Relaxed surfaces of Sr2CuIn3 (Cm)

Miller indices refer to the conventional cell with roughly a = 11.6 Å, b = 4.9 Å, c = 8.0 Å, beta = 132.3°. A slab's termination, or an adsorbate's site, needn't be the most stable one. Unless it was free, the lattice is the bulk crystal's, which may come from another functional.

A (20-1) slab (3 Cu, 9 In and 6 Sr atoms), relaxed in r2SCAN with the first 6 atoms held:
18
Lattice="4.8545 0 0 -2.4273 5.8847 0 0 0 30.424" pbc="T T F"
Sr 0 2.912 13.47
In 2.427 5.218 13.712
In 2.427 0.725 14.661
Cu 2.427 3.25 15.816
In 0 4.205 16.685
Sr 0 0.767 16.954
Sr 2.427 2.484 7.769
In 0 4.758 8.084
In 0 0.309 8.852
Cu 0 2.793 10.049
In 2.427 3.838 10.9
Sr 2.427 0.424 11.229
Sr 2.427 3.236 19.119
In 0 5.582 19.55
In 0 1.161 20.459
Cu 0 3.64 21.499
In 2.427 4.608 22.279
Sr 2.427 1.19 22.793

A (001) slab (3 Cu, 9 In and 6 Sr atoms), relaxed in r2SCAN with the first 6 atoms held:
18
Lattice="4.8545 0 0 -2.4273 5.7836 0 0 0 30.7473" pbc="T T F"
In 0 2.662 13.571
Sr 2.427 4.953 13.686
In 2.427 1.62 14.893
In 0 4.516 16.11
Cu 2.427 3.583 17.001
Sr 0 1.219 17.177
Sr 0 5.308 7.806
In 2.427 3.022 7.857
In 0 1.915 8.965
In 2.427 4.923 10.27
Cu 0 3.981 11.11
Sr 2.427 1.593 11.321
In 2.427 2.3 19.465
Sr 0 4.598 19.516
In 0 1.173 20.751
In 2.427 4.245 22.13
Cu 0 3.282 22.39
Sr 2.427 0.939 23.052

A (31-2) slab (5 Cu, 15 In and 10 Sr atoms), relaxed in r2SCAN with the first 8 atoms held:
30
Lattice="6.3656 0 0 -2.4072 8.9822 0 0 0 28.7282" pbc="T T F"
In -0.496 5.96 12.38
In 1.367 2.627 13.465
In 3.658 6.664 14.208
Sr 0.71 8.509 14.2
Sr 4.544 3.458 14.514
Cu 1.323 5.184 14.475
In 0.06 0.417 15.263
In -0.485 6.066 16.348
Sr 4.425 1.246 8.309
In 3.285 4.444 8.351
Sr -0.004 5.608 8.45
In -1.268 8.67 8.482
Cu 2.986 7.081 9.125
In 1.381 2.439 9.483
In 0.854 8.126 10.628
In 5.375 3.297 11.061
Sr 2.507 5.049 11.491
Cu 3.183 1.72 11.582
Sr 0.019 0.066 11.672
Sr 1.342 3.031 17.011
In 4.218 1.145 17.133
Sr 2.688 6.905 17.337
Cu -0.472 8.628 17.295
In 4.603 3.89 18.198
In 0.167 0.558 19.144
Cu 0.347 3.189 19.779
In 2.432 4.809 20.086
Sr -0.663 6.413 20.108
Sr 3.286 1.581 20.434
In 2.459 7.628 20.739

A (11-2) slab (5 Cu, 15 In and 10 Sr atoms), relaxed in r2SCAN with the first 8 atoms held:
30
Lattice="6.2723 0 0 2.443 9.0381 0 0 0 28.5519" pbc="T T F"
In 1.891 1.153 12.129
Cu 3.678 4.813 13.515
Sr 5.506 7.891 14.247
In 6.262 0.617 14.326
In 3.599 2.257 14.525
Sr 6.832 3.92 14.508
In 2.455 6.788 15.037
Cu 1.8 1.409 16.423
Cu 5.069 2.623 8.448
Sr 6.725 5.836 8.39
In 3.747 7.482 8.467
Sr 2.013 1.643 8.587
In 5.134 0.052 8.858
In 3.662 4.689 9.154
Cu 5.597 8.241 10.55
In 1.799 4.018 11.334
Sr 4.925 2.323 11.419
In 5.447 5.694 11.591
Sr 2.429 7.3 11.654
Sr 3.705 4.466 17.085
In 6.879 6.221 17.326
Sr 4.961 0.517 17.371
In 4.213 7.907 17.51
In 6.878 3.332 18
Cu 2.403 7.088 19.309
In 4.798 2.69 20.12
In 2.339 4.579 20.194
Sr 1.658 1.085 20.316
Sr 5.462 6.043 20.481
In 7.219 8.825 20.684
